Relaxed structures from a DFT study of a vacancy of Si next to interstitial Cl in Si (Fd-3m)

They can include metastable forms and reference structures, such as a clean host or a free molecule. Learned potentials proposed many of the starting structures, and made any amorphous part.

A periodic cell (ClSi255, net moment 3 μB), relaxed in r2SCAN:
256
Lattice="-10.8885 10.8885 10.8885 10.8885 -10.8885 10.8885 10.8885 10.8885 -10.8885" pbc="T T T"
Si 9.527 9.528 -9.527
Si 10.887 8.167 -8.166
Si 8.172 10.894 -8.167
Si 9.527 6.805 -6.805
Si 6.816 9.537 -6.805
Si 8.166 8.167 -5.444
Si 5.444 10.888 -5.445
Si 10.887 10.887 -5.444
Si 8.165 13.609 -5.446
Si 4.109 4.077 -4.058
Si 9.528 4.083 -4.083
Si 14.971 4.082 -4.081
Si 6.803 6.803 -4.085
Si 12.25 6.794 -4.093
Si 9.528 9.525 -4.084
Si 6.805 12.248 -4.084
Si 5.467 2.723 -2.7
Si 10.889 2.723 -2.722
Si 16.317 2.721 -2.706
Si 8.166 5.444 -2.722
Si 13.611 5.444 -2.722
Si 10.889 8.15 -2.738
Si 5.443 8.165 -2.723
Si 2.721 10.888 -2.722
Si 8.167 10.887 -2.721
Si 5.423 13.608 -2.743
Si 4.085 1.364 -1.358
Si 9.529 1.363 -1.36
Si 14.962 1.36 -1.35
Si 20.413 1.359 -1.359
Si 1.362 4.086 -1.359
Si 12.25 4.083 -1.361
Si 17.691 4.083 -1.359
Si 4.082 6.803 -1.363
Si 9.527 6.804 -1.364
Si 6.806 9.526 -1.36
Si 12.244 9.511 -1.38
Si 4.082 12.248 -1.361
Si 1.359 14.969 -1.36
Si 6.766 14.988 -1.4
Si 4.072 17.7 -1.367
Si 1.358 20.413 -1.357
Si 6.82 4.084 -1.347
Si 1.362 9.537 -1.35
Si 8.106 13.609 -0.059
Si -0.002 0 0.001
Si 5.441 0.005 0.002
Si 10.89 0.002 -0.001
Si 16.332 -0.001 0
Si 2.722 2.724 0
Si 8.175 2.723 0.009
Si 13.605 2.723 0.006
Si -0.001 5.445 0
Si 5.444 5.443 0
Si 10.888 5.444 -0.001
Si 2.722 8.166 0
Si 8.166 8.164 0
Si 0 10.894 0.006
Si 5.444 10.887 0.001
Si 10.879 10.86 -0.024
Si 2.72 13.609 -0.001
Si 0 16.324 0.009
Si 5.427 16.34 -0.007
Si 2.717 19.057 0.003
Si 9.524 -1.355 1.358
Si 14.974 -1.361 1.362
Si 4.071 -1.348 1.36
Si 1.358 1.364 1.36
Si 6.806 1.363 1.363
Si 12.248 1.361 1.364
Si 17.693 1.361 1.361
Si -1.357 4.078 1.36
Si 4.083 4.083 1.361
Si 9.532 4.084 1.366
Si 14.971 4.083 1.361
Si 1.361 6.805 1.361
Si 6.802 6.804 1.362
Si 12.251 6.803 1.358
Si -1.361 9.527 1.361
Si 4.082 9.524 1.362
Si 9.53 9.52 1.364
Si 1.361 12.251 1.365
Si 6.799 12.256 1.364
Si -1.362 14.967 1.365
Si 4.077 14.974 1.358
Si 1.359 17.693 1.363
Si 5.423 -2.7 2.725
Si 10.886 -2.712 2.72
Si 16.349 -2.706 2.723
Si 2.715 0.007 2.724
Si 8.165 0.002 2.723
Si 13.611 0 2.721
Si 0.001 2.721 2.722
Si 5.444 2.723 2.723
Si 10.89 2.723 2.723
Si 16.332 2.721 2.721
Si -2.713 5.435 2.722
Si 2.716 5.438 2.722
Si 8.165 5.444 2.722
Si 13.61 5.444 2.721
Si 5.428 8.15 2.723
Si 0.001 8.166 2.722
Si 10.889 8.158 2.723
Si -2.721 10.888 2.721
Si 2.722 10.887 2.722
Si 8.142 10.861 2.713
Si 0 13.61 2.723
Si 5.434 13.612 2.72
Si -2.722 16.334 2.722
Si 2.72 16.334 2.724
Si 4.082 -4.083 4.084
Si 14.987 -4.064 4.077
Si 1.36 -1.361 4.083
Si 6.805 -1.36 4.084
Si 12.251 -1.358 4.085
Si -1.358 1.363 4.083
Si 4.083 1.361 4.083
Si 9.53 1.362 4.081
Si 14.972 1.361 4.083
Si -4.083 4.081 4.081
Si 1.359 4.08 4.083
Si 6.805 4.083 4.084
Si 12.247 4.084 4.081
Si -1.359 6.804 4.082
Si 4.073 6.794 4.084
Si 9.524 6.803 4.085
Si -4.079 9.524 4.081
Si 1.361 9.527 4.083
Si 6.786 9.511 4.078
Si 12.251 9.51 4.086
Si 4.08 12.247 4.085
Si -1.362 12.252 4.081
Si -4.081 14.974 4.085
Si 1.361 14.968 4.082
Si 6.799 14.969 4.076
Si 9.358 12.051 4.282
Si 5.445 -5.445 5.446
Si 2.721 -2.723 5.445
Si 8.167 -2.723 5.445
Si 13.609 -2.724 5.442
Si 5.444 0 5.445
Si 10.887 0 5.445
Si 2.723 2.722 5.444
Si 8.172 2.723 5.439
Si 13.603 2.72 5.437
Si 0.002 5.445 5.442
Si 5.444 5.444 5.445
Si 10.887 5.443 5.444
Si 16.33 5.442 5.439
Si -2.719 8.168 5.44
Si 2.723 8.166 5.444
Si 8.168 8.169 5.443
Si 13.614 8.158 5.448
Si -5.435 10.884 5.448
Si 0.001 10.896 5.437
Si 5.446 10.89 5.443
Si -2.721 13.612 5.444
Si 2.722 13.611 5.446
Si -0.001 16.327 5.439
Si 10.879 -5.42 5.473
Si 10.913 10.848 5.485
Si 8.142 13.619 5.472
Si 9.53 -6.809 6.813
Si 6.806 -4.084 6.806
Si 12.244 -4.064 6.822
Si 4.082 -1.36 6.806
Si 9.528 -1.361 6.808
Si 14.97 -1.363 6.804
Si 1.362 1.359 6.802
Si 6.816 1.36 6.795
Si 12.249 1.361 6.805
Si -1.364 4.086 6.799
Si 4.085 4.082 6.805
Si 9.527 4.083 6.805
Si 14.959 4.083 6.793
Si -4.09 6.811 6.794
Si 1.362 6.805 6.804
Si 6.807 6.806 6.804
Si 12.246 6.801 6.808
Si -1.361 9.54 6.792
Si 4.084 9.528 6.805
Si 9.533 9.503 6.83
Si 1.361 12.25 6.806
Si -4.079 12.252 6.808
Si 6.786 12.255 6.822
Si -2.73 5.452 8.15
Si 0.003 8.189 8.144
Si 10.889 -8.167 8.174
Si 8.166 -5.444 8.169
Si 13.609 -5.446 8.163
Si 5.444 -2.722 8.167
Si 10.889 -2.706 8.183
Si 2.72 0.001 8.168
Si 8.166 0 8.166
Si -0.003 2.724 8.157
Si 5.461 2.721 8.151
Si 10.887 2.721 8.166
Si 2.723 5.443 8.168
Si 8.167 5.444 8.167
Si 13.606 5.441 8.164
Si 10.888 8.145 8.188
Si -5.447 8.168 8.164
Si 5.445 8.166 8.166
Si -8.163 10.885 8.175
Si -2.719 10.893 8.164
Si 2.723 10.889 8.167
Si 8.168 10.89 8.163
Si 4.082 -4.082 9.529
Si 9.528 -4.08 9.529
Si 6.804 -1.36 9.529
Si -1.359 1.368 9.522
Si 4.099 1.366 9.509
Si 9.527 1.361 9.527
Si 1.353 4.08 9.523
Si 6.807 4.083 9.525
Si -1.378 6.847 9.485
Si 4.084 6.804 9.529
Si 9.527 6.791 9.541
Si -4.09 9.538 9.521
Si 1.362 9.529 9.528
Si 6.807 9.528 9.526
Si -0.002 5.505 10.827
Si 8.165 -8.166 10.889
Si 5.445 -5.444 10.889
Si 2.721 -2.719 10.89
Si 8.166 -2.723 10.889
Si 5.441 0.001 10.89
Si 2.75 2.73 10.865
Si 8.167 2.722 10.887
Si 5.447 5.444 10.889
Si -2.73 8.183 10.881
Si 2.723 8.165 10.89
Si 8.167 8.166 10.888
Si 1.566 1.154 12.077
Si -1.547 4.269 12.063
Si 6.82 -4.098 12.249
Si 6.808 1.359 12.247
Si -4.123 6.845 12.233
Si 4.109 -1.387 12.255
Si 4.091 4.079 12.253
Si 1.352 6.809 12.252
Si 6.807 6.808 12.25
Cl -0.306 3.055 13.282
Si 5.467 -2.745 13.61
Si 2.765 -0.044 13.637
Si 5.453 2.721 13.611
Si -2.782 5.503 13.611
Si 2.75 5.468 13.601
Si 4.085 -4.087 14.968
Si 4.101 1.358 14.975
Si -1.359 6.81 14.964
Si 1.568 4.257 15.179
Si 5.441 5.443 16.331
Si 2.765 2.696 16.376
Si 4.082 -1.36 17.693
Si 1.363 1.358 17.711

A periodic cell (ClSi255, net moment 3 μB), relaxed in HSE06:
256
Lattice="-10.8781 10.8781 10.8781 10.8781 -10.8781 10.8781 10.8781 10.8781 -10.8781" pbc="T T T"
Si 9.518 9.518 -9.518
Si 10.877 8.159 -8.157
Si 8.164 10.884 -8.159
Si 9.518 6.799 -6.798
Si 6.81 9.529 -6.798
Si 8.158 8.159 -5.438
Si 5.439 10.877 -5.439
Si 10.877 10.877 -5.439
Si 8.157 13.596 -5.441
Si 4.105 4.073 -4.053
Si 9.518 4.079 -4.079
Si 14.957 4.078 -4.076
Si 6.796 6.797 -4.081
Si 12.238 6.787 -4.09
Si 9.519 9.515 -4.079
Si 6.798 12.237 -4.08
Si 5.462 2.72 -2.696
Si 10.878 2.72 -2.72
Si 16.3 2.718 -2.702
Si 8.158 5.438 -2.719
Si 13.598 5.439 -2.719
Si 10.879 8.141 -2.736
Si 5.438 8.157 -2.72
Si 2.719 10.877 -2.719
Si 8.159 10.877 -2.719
Si 5.417 13.595 -2.741
Si 4.081 1.363 -1.356
Si 9.52 1.362 -1.359
Si 20.393 1.358 -1.357
Si 1.361 4.082 -1.357
Si 12.238 4.079 -1.36
Si 17.673 4.079 -1.358
Si 4.077 6.797 -1.361
Si 9.518 6.797 -1.363
Si 6.799 9.517 -1.358
Si 12.232 9.501 -1.38
Si 4.078 12.237 -1.36
Si 1.357 14.955 -1.359
Si 6.758 14.974 -1.4
Si 4.068 17.683 -1.366
Si 1.356 20.394 -1.356
Si 14.946 1.359 -1.348
Si 6.814 4.08 -1.344
Si 1.36 9.529 -1.348
Si 8.098 13.597 -0.059
Si -0.002 0 0.001
Si 5.436 0.005 0.003
Si 10.879 0.002 -0.001
Si 16.316 0 0
Si 2.719 2.721 0.001
Si 8.168 2.719 0.01
Si 13.591 2.72 0.006
Si -0.001 5.44 0.001
Si 5.439 5.438 0
Si 10.877 5.439 -0.001
Si 2.719 8.159 0
Si 8.158 8.155 0
Si 10.868 10.848 -0.026
Si -0.001 10.884 0.007
Si 5.439 10.877 0.001
Si 2.717 13.596 -0.001
Si -0.001 16.308 0.01
Si 5.422 16.325 -0.008
Si 2.714 19.039 0.003
Si 9.515 -1.354 1.357
Si 14.96 -1.359 1.361
Si 4.066 -1.347 1.36
Si 1.357 1.362 1.359
Si 6.799 1.362 1.362
Si 12.236 1.36 1.364
Si 17.676 1.359 1.36
Si -1.355 4.074 1.359
Si 4.079 4.079 1.36
Si 9.523 4.08 1.365
Si 14.957 4.079 1.36
Si 1.359 6.799 1.36
Si 6.795 6.797 1.36
Si 12.239 6.796 1.357
Si -1.36 9.519 1.36
Si 4.078 9.515 1.361
Si 9.52 9.51 1.363
Si 1.359 12.24 1.364
Si 6.792 12.245 1.362
Si -1.361 14.953 1.365
Si 4.073 14.96 1.357
Si 1.357 17.676 1.362
Si 5.417 -2.698 2.723
Si 10.875 -2.709 2.718
Si 16.334 -2.703 2.721
Si 2.712 0.007 2.722
Si 8.157 0.002 2.721
Si 13.598 0 2.719
Si 0.001 2.718 2.72
Si 5.438 2.72 2.721
Si 10.879 2.72 2.721
Si 16.316 2.719 2.719
Si -2.71 5.429 2.72
Si 2.713 5.433 2.719
Si 8.157 5.439 2.719
Si 13.597 5.438 2.718
Si 5.422 8.141 2.721
Si 0 8.159 2.719
Si 10.878 8.15 2.72
Si 8.132 10.849 2.71
Si -2.72 10.878 2.718
Si 2.719 10.877 2.719
Si -0.001 13.597 2.721
Si 5.428 13.6 2.718
Si -2.72 16.319 2.719
Si 2.717 16.318 2.721
Si 4.078 -4.079 4.081
Si 9.52 -4.073 4.072
Si 14.974 -4.059 4.074
Si 1.359 -1.36 4.08
Si 6.798 -1.359 4.081
Si 12.239 -1.357 4.082
Si -1.357 1.362 4.079
Si 4.079 1.36 4.08
Si 9.521 1.36 4.078
Si 14.957 1.359 4.079
Si -4.079 4.077 4.078
Si 1.357 4.076 4.079
Si 6.798 4.079 4.08
Si 12.235 4.08 4.077
Si -1.358 6.798 4.078
Si 4.068 6.787 4.08
Si 9.515 6.797 4.081
Si -4.076 9.516 4.076
Si 1.359 9.518 4.079
Si 6.779 9.501 4.074
Si 12.239 9.502 4.082
Si -1.362 12.241 4.077
Si 4.076 12.236 4.081
Si -4.078 14.961 4.081
Si 1.359 14.954 4.078
Si 6.792 14.955 4.072
Si 9.347 12.037 4.28
Si 5.439 -5.44 5.441
Si 2.718 -2.72 5.44
Si 8.159 -2.72 5.441
Si 13.595 -2.722 5.438
Si 5.439 0 5.44
Si 10.877 0 5.441
Si 2.72 2.72 5.439
Si 8.164 2.72 5.433
Si 13.59 2.718 5.432
Si 0.001 5.44 5.437
Si 5.438 5.439 5.44
Si 10.876 5.438 5.439
Si 16.314 5.436 5.434
Si -2.717 8.161 5.435
Si 2.72 8.158 5.439
Si 8.16 8.163 5.438
Si 13.6 8.15 5.442
Si -5.431 10.875 5.442
Si 0.001 10.886 5.432
Si 5.441 10.88 5.438
Si -2.72 13.599 5.439
Si 2.719 13.598 5.441
Si -0.001 16.311 5.433
Si 10.868 -5.412 5.47
Si 10.902 10.835 5.483
Si 8.132 13.607 5.469
Si 9.52 -6.802 6.807
Si 6.799 -4.08 6.8
Si 12.232 -4.059 6.817
Si 4.078 -1.359 6.801
Si 9.519 -1.36 6.802
Si 14.956 -1.361 6.798
Si 1.361 1.358 6.796
Si 6.81 1.359 6.788
Si 12.237 1.359 6.799
Si -1.363 4.082 6.793
Si 4.082 4.078 6.799
Si 9.518 4.079 6.799
Si 14.944 4.08 6.786
Si -4.087 6.805 6.788
Si 1.36 6.799 6.798
Si 6.8 6.801 6.798
Si 12.234 6.795 6.802
Si -1.361 9.532 6.786
Si 4.08 9.519 6.798
Si 9.524 9.492 6.825
Si -4.076 12.241 6.802
Si 1.359 12.238 6.799
Si 6.779 12.244 6.816
Si -0.003 2.722 8.148
Si 5.456 2.718 8.142
Si -2.728 5.447 8.142
Si 0.003 8.182 8.136
Si 10.878 -8.159 8.167
Si 8.158 -5.439 8.162
Si 13.596 -5.441 8.155
Si 5.438 -2.719 8.16
Si 10.879 -2.703 8.177
Si 2.717 0.002 8.161
Si 8.158 -0.001 8.159
Si 10.877 2.719 8.159
Si 2.72 5.438 8.159
Si 8.159 5.439 8.159
Si 13.592 5.436 8.156
Si 10.877 8.136 8.182
Si -5.442 8.161 8.156
Si 5.44 8.159 8.158
Si -8.156 10.875 8.167
Si -2.717 10.883 8.156
Si 2.72 10.879 8.159
Si 8.16 10.88 8.155
Si 4.077 -4.078 9.521
Si 9.518 -4.076 9.52
Si 6.796 -1.358 9.521
Si -1.358 1.367 9.512
Si 4.096 1.366 9.498
Si 9.518 1.359 9.519
Si 1.352 4.077 9.513
Si 6.8 4.079 9.516
Si -1.377 6.841 9.477
Si 4.08 6.798 9.52
Si 9.517 6.784 9.534
Si -4.087 9.529 9.512
Si 1.36 9.52 9.518
Si 6.8 9.52 9.517
Si -0.002 5.501 10.816
Si 8.157 -8.158 10.879
Si 5.439 -5.439 10.879
Si 2.717 -2.715 10.88
Si 8.158 -2.72 10.879
Si 5.434 0.002 10.88
Si 2.749 2.729 10.852
Si 8.158 2.72 10.877
Si 5.441 5.439 10.878
Si -2.728 8.175 10.87
Si 2.72 8.158 10.879
Si 8.159 8.158 10.878
Si 1.565 1.153 12.062
Si -1.543 4.263 12.054
Si 6.814 -4.095 12.238
Si 4.105 -1.386 12.244
Si 6.8 1.358 12.235
Si 4.086 4.076 12.241
Si -4.12 6.839 12.222
Si 1.352 6.805 12.24
Si 6.8 6.802 12.238
Cl -0.311 3.052 13.269
Si 5.462 -2.743 13.597
Si 2.763 -0.045 13.623
Si 5.447 2.719 13.598
Si -2.78 5.499 13.598
Si 2.749 5.466 13.588
Si 4.081 -4.083 14.954
Si 4.095 1.358 14.96
Si 1.566 4.256 15.165
Si 5.434 5.437 16.316
Si 2.764 2.694 16.362
Si 4.077 -1.358 17.675
Si 1.361 1.358 17.693
